Relaxed surfaces of Ga2Ni2Ge (P-3m1)

Miller indices refer to the conventional cell with roughly a = 4.0 Å, c = 9.7 Å. A slab's termination, or an adsorbate's site, needn't be the most stable one. Unless it was free, the lattice is the bulk crystal's, which may come from another functional.

A (0001) slab (8 Ga, 4 Ge and 8 Ni atoms), relaxed in r2SCAN:
20
Lattice="4.0746 0 0 -2.0373 3.5287 0 0 0 31.6929" pbc="T T F"
Ge 0 2.352 6.871
Ni 2.037 1.176 7.942
Ga 0 0 8.479
Ni 0 2.352 9.342
Ga 2.037 1.176 10.334
Ga 0 2.352 11.714
Ni 2.037 1.176 12.795
Ga 0 0 13.304
Ni 0 2.352 14.185
Ge 2.037 1.176 15.135
Ge 0 2.352 16.558
Ni 2.037 1.176 17.508
Ga 0 0 18.389
Ni 0 2.352 18.898
Ga 2.037 1.176 19.979
Ga 0 2.352 21.359
Ni 2.037 1.176 22.351
Ga 0 0 23.214
Ni 0 2.352 23.751
Ge 2.037 1.176 24.822

A (11-20) slab (20 Ga, 10 Ge and 20 Ni atoms), relaxed in r2SCAN:
50
Lattice="7.0574 0 0 0 9.566 0 0 0 22.1292" pbc="T T F"
Ge 2.394 0.722 6.825
Ge 4.663 8.844 6.825
Ga 7.021 2.527 6.876
Ga 4.644 4.09 6.941
Ga 2.413 5.476 6.941
Ga 0.036 7.039 6.876
Ni 4.696 1.667 7.105
Ni 2.308 3.033 7.071
Ni 4.749 6.533 7.071
Ni 2.361 7.899 7.105
Ge 5.872 0.689 8.945
Ge 1.185 8.877 8.945
Ga 3.493 2.464 9.035
Ga 1.16 4.111 8.977
Ga 5.898 5.455 8.977
Ga 3.565 7.102 9.035
Ni 1.125 1.651 9.098
Ni 5.871 3.04 9.09
Ni 1.186 6.526 9.09
Ni 5.932 7.915 9.098
Ge 2.313 0.692 11.065
Ni 4.64 1.653 11.065
Ga 7.036 2.472 11.065
Ni 2.344 3.055 11.065
Ga 4.703 4.116 11.065
Ga 2.354 5.45 11.065
Ni 4.713 6.511 11.065
Ga 0.021 7.094 11.065
Ni 2.417 7.913 11.065
Ge 4.744 8.874 11.065
Ni 1.125 1.651 13.031
Ni 5.871 3.04 13.039
Ni 1.186 6.526 13.039
Ni 5.932 7.915 13.031
Ga 3.493 2.464 13.095
Ga 3.565 7.102 13.095
Ge 5.872 0.689 13.184
Ga 1.16 4.111 13.153
Ga 5.898 5.455 13.153
Ge 1.185 8.877 13.184
Ni 4.696 1.667 15.024
Ni 2.361 7.899 15.024
Ni 2.308 3.033 15.059
Ni 4.749 6.533 15.059
Ga 4.644 4.09 15.189
Ga 2.413 5.476 15.189
Ge 2.394 0.722 15.304
Ga 7.021 2.527 15.253
Ga 0.036 7.039 15.253
Ge 4.663 8.844 15.304

A (10-10) slab (12 Ga, 6 Ge and 12 Ni atoms), relaxed in r2SCAN:
30
Lattice="4.0746 0 0 0 9.566 0 0 0 24.5662" pbc="T T F"
Ga 0 3.048 6.896
Ge 2.037 0.779 7.984
Ni 2.037 3.123 8.1
Ga 2.037 5.568 8.262
Ni 2.037 7.999 8.42
Ge 0 8.922 9.09
Ni 0 1.715 9.326
Ga 0 4.174 9.392
Ni 0 6.583 9.373
Ga 2.037 2.467 10.426
Ga 2.037 7.162 10.608
Ge 0 0.689 11.574
Ni 0 3.056 11.656
Ga 0 5.485 11.705
Ni 0 7.917 11.814
Ni 2.037 1.649 12.752
Ga 2.037 4.081 12.861
Ni 2.037 6.51 12.91
Ge 2.037 8.877 12.992
Ga 0 2.404 13.958
Ga 0 7.099 14.14
Ni 2.037 2.983 15.193
Ga 2.037 5.392 15.174
Ni 2.037 7.851 15.241
Ge 2.037 0.644 15.476
Ni 0 1.567 16.147
Ga 0 3.998 16.304
Ni 0 6.443 16.466
Ge 0 8.787 16.583
Ga 2.037 6.518 17.67

A (01-13) slab (20 Ga, 10 Ge and 20 Ni atoms), relaxed in r2SCAN:
50
Lattice="4.0746 0 0 -2.0373 14.268 0 0 0 25.2364" pbc="T T F"
Ga 2.037 7.652 7.07
Ga 2.037 4.979 7.226
Ni 0 6.332 7.228
Ge 2.037 10.394 7.507
Ni 0 8.892 7.645
Ge 2.037 13.079 8.057
Ga 0 1.667 8.206
Ni 2.037 0.306 8.356
Ni 2.037 2.934 8.718
Ga 0 4.457 8.724
Ga 0 7.257 9.418
Ni 2.037 8.798 9.423
Ga 0 10.105 9.643
Ge 0 12.896 9.933
Ni 2.037 11.463 9.955
Ge 2.037 1.39 10.498
Ni 0 2.894 10.614
Ga 2.037 4.32 10.711
Ga 2.037 7.121 11.149
Ni 0 5.537 11.162
Ga 2.037 9.783 11.72
Ni 0 11.363 11.751
Ga 2.037 12.609 12.097
Ni 0 14.043 12.249
Ge 0 1.27 12.338
Ge 0 3.966 12.898
Ni 2.037 5.461 12.988
Ga 0 6.895 13.139
Ni 2.037 8.141 13.485
Ga 0 9.722 13.517
Ga 0 12.383 14.087
Ni 2.037 13.967 14.074
Ga 2.037 0.917 14.525
Ni 0 2.342 14.623
Ge 2.037 3.846 14.738
Ge 2.037 6.608 15.304
Ni 0 8.041 15.282
Ga 2.037 9.399 15.593
Ni 0 10.706 15.813
Ga 2.037 12.247 15.818
Ga 0 0.779 16.512
Ni 2.037 2.303 16.518
Ni 2.037 4.931 16.881
Ga 0 3.569 17.03
Ge 0 6.425 17.18
Ni 2.037 10.612 17.591
Ge 0 9.111 17.73
Ga 2.037 0.257 18.01
Ni 2.037 13.172 18.008
Ga 0 11.852 18.166

A (0001) slab (4 Ga, 2 Ge and 4 Ni atoms), relaxed in RPBE:
10
Lattice="4.1795 0 0 -2.0897 3.6195 0 0 0 22.3179" pbc="T T F"
Ge 0 2.413 6.952
Ni 2.09 1.207 7.962
Ga 0 0 8.578
Ni 0 2.413 9.437
Ga 2.09 1.207 10.422
Ga 0 2.413 11.896
Ni 2.09 1.207 12.881
Ga 0 0 13.74
Ni 0 2.413 14.356
Ge 2.09 1.207 15.366

A (0001) slab with C added as an adsorbate (1 C, 12 Ga, 6 Ge and 12 Ni atoms), relaxed in RPBE with the first 18 atoms held:
31
Lattice="0 7.239 0 -6.2692 3.6195 0 0 0 22.3179" pbc="T T F"
Ge -4.179 2.413 5.702
Ge 0 2.413 5.702
Ge -2.09 6.033 5.702
Ni -2.09 1.207 6.712
Ni -4.179 4.826 6.712
Ni 0 4.826 6.712
Ga 0 0 7.328
Ga -2.09 3.62 7.328
Ga -4.179 7.239 7.328
Ni -4.179 2.413 8.187
Ni 0 2.413 8.187
Ni -2.09 6.033 8.187
Ga -2.09 1.207 9.172
Ga -4.179 4.826 9.172
Ga 0 4.826 9.172
Ga -4.179 2.413 10.646
Ga 0 2.413 10.646
Ga -2.09 6.033 10.646
Ni -2.116 1.24 11.677
Ni -6.254 8.406 11.677
Ni -4.116 4.863 11.75
Ga -0.141 7.158 12.378
Ga -2.007 3.606 12.532
Ga -4.15 7.318 12.532
Ni -4.182 2.58 13.086
Ni -6.126 5.947 13.086
Ni -2.105 6.024 13.088
C -4.951 4.38 13.482
Ge -2.146 1.258 14.194
Ge -6.253 8.371 14.194
Ge -3.657 5.128 14.738

A (0001) slab with C added as an adsorbate (1 C, 12 Ga, 6 Ge and 12 Ni atoms), relaxed in RPBE with the first 18 atoms held:
31
Lattice="0 7.239 0 -6.2692 3.6195 0 0 0 22.3179" pbc="T T F"
Ge -4.179 2.413 5.702
Ge 0 2.413 5.702
Ge -2.09 6.033 5.702
Ni -2.09 1.207 6.712
Ni -4.179 4.826 6.712
Ni 0 4.826 6.712
Ga 0 0 7.328
Ga -2.09 3.62 7.328
Ga -4.179 7.239 7.328
Ni -4.179 2.413 8.187
Ni 0 2.413 8.187
Ni -2.09 6.033 8.187
Ga -2.09 1.207 9.172
Ga -4.179 4.826 9.172
Ga 0 4.826 9.172
Ga -4.179 2.413 10.646
Ga 0 2.413 10.646
Ga -2.09 6.033 10.646
Ni -2.079 1.2 11.648
Ni -4.179 4.837 11.749
Ni -0.009 4.82 11.749
Ga -6.251 3.609 12.413
Ga -2.098 3.658 12.412
Ga -4.217 7.227 12.412
Ni -3.996 2.307 13.056
Ni -0.046 2.441 13.065
Ni -2.137 6.059 13.065
Ge -1.971 1.138 14.13
C -5.18 2.991 14.312
Ge -4.549 4.866 14.429
Ge -0.22 5.126 14.429

A (0001) slab with C added as an adsorbate (1 C, 12 Ga, 6 Ge and 12 Ni atoms), relaxed in RPBE with the first 18 atoms held:
31
Lattice="0 7.239 0 -6.2692 3.6195 0 0 0 22.3179" pbc="T T F"
Ge -4.179 2.413 5.702
Ge 0 2.413 5.702
Ge -2.09 6.033 5.702
Ni -2.09 1.207 6.712
Ni -4.179 4.826 6.712
Ni 0 4.826 6.712
Ga 0 0 7.328
Ga -2.09 3.62 7.328
Ga -4.179 7.239 7.328
Ni -4.179 2.413 8.187
Ni 0 2.413 8.187
Ni -2.09 6.033 8.187
Ga -2.09 1.207 9.172
Ga -4.179 4.826 9.172
Ga 0 4.826 9.172
Ga -4.179 2.413 10.646
Ga 0 2.413 10.646
Ga -2.09 6.033 10.646
Ni -2.066 1.21 11.701
Ni -4.171 4.804 11.701
Ni -0.016 4.835 11.823
Ga -4.148 7.221 12.344
Ga -2.137 3.573 12.576
Ga -6.253 3.684 12.576
Ni -2.079 6.026 13.064
Ni -6.247 6.069 13.077
Ni -4.2 9.615 13.077
C -0.57 5.155 13.652
Ge -4.178 4.908 14.249
Ge -2.16 8.404 14.249
Ge -5.443 7.968 14.733

A (0001) slab (12 Ga, 6 Ge and 12 Ni atoms), relaxed in RPBE with the first 18 atoms held:
30
Lattice="0 7.239 0 -6.2692 3.6195 0 0 0 22.3179" pbc="T T F"
Ge -4.179 2.413 5.702
Ge 0 2.413 5.702
Ge -2.09 6.033 5.702
Ni -2.09 1.207 6.712
Ni -4.179 4.826 6.712
Ni 0 4.826 6.712
Ga 0 0 7.328
Ga -2.09 3.62 7.328
Ga -4.179 7.239 7.328
Ni -4.179 2.413 8.187
Ni 0 2.413 8.187
Ni -2.09 6.033 8.187
Ga -2.09 1.207 9.172
Ga -4.179 4.826 9.172
Ga 0 4.826 9.172
Ga -4.179 2.413 10.646
Ga 0 2.413 10.646
Ga -2.09 6.033 10.646
Ni -2.089 1.207 11.629
Ni -4.181 4.825 11.628
Ni 0 4.827 11.629
Ga 0.001 0 12.491
Ga -2.09 3.619 12.487
Ga -4.18 7.239 12.487
Ni -0.002 2.415 13.1
Ni -2.09 6.032 13.1
Ni -4.179 9.65 13.1
Ge -4.176 4.828 14.129
Ge -0.001 4.824 14.13
Ge -2.092 8.446 14.13

A (0001) slab with CH3 added as an adsorbate (1 C, 12 Ga, 6 Ge, 3 H and 12 Ni atoms), relaxed in RPBE with the first 18 atoms held:
34
Lattice="0 7.239 0 -6.2692 3.6195 0 0 0 22.3179" pbc="T T F"
Ge -4.179 2.413 5.702
Ge 0 2.413 5.702
Ge -2.09 6.033 5.702
Ni -2.09 1.207 6.712
Ni -4.179 4.826 6.712
Ni 0 4.826 6.712
Ga 0 0 7.328
Ga -2.09 3.62 7.328
Ga -4.179 7.239 7.328
Ni -4.179 2.413 8.187
Ni 0 2.413 8.187
Ni -2.09 6.033 8.187
Ga -2.09 1.207 9.172
Ga -4.179 4.826 9.172
Ga 0 4.826 9.172
Ga -4.179 2.413 10.646
Ga 0 2.413 10.646
Ga -2.09 6.033 10.646
Ni -2.091 1.206 11.64
Ni -0.001 4.825 11.64
Ni -4.18 4.826 11.692
Ga -2.065 3.604 12.487
Ga -0.026 7.224 12.483
Ga -4.18 7.268 12.487
Ni -4.181 2.439 13.094
Ni -6.248 6.018 13.094
Ni -2.114 6.019 13.097
Ge -4.183 4.824 14.12
Ge -0.001 4.827 14.139
Ge -2.089 8.444 14.139
C -4.188 4.821 16.124
H -5.09 4.3 16.466
H -3.289 4.3 16.472
H -4.19 5.86 16.472
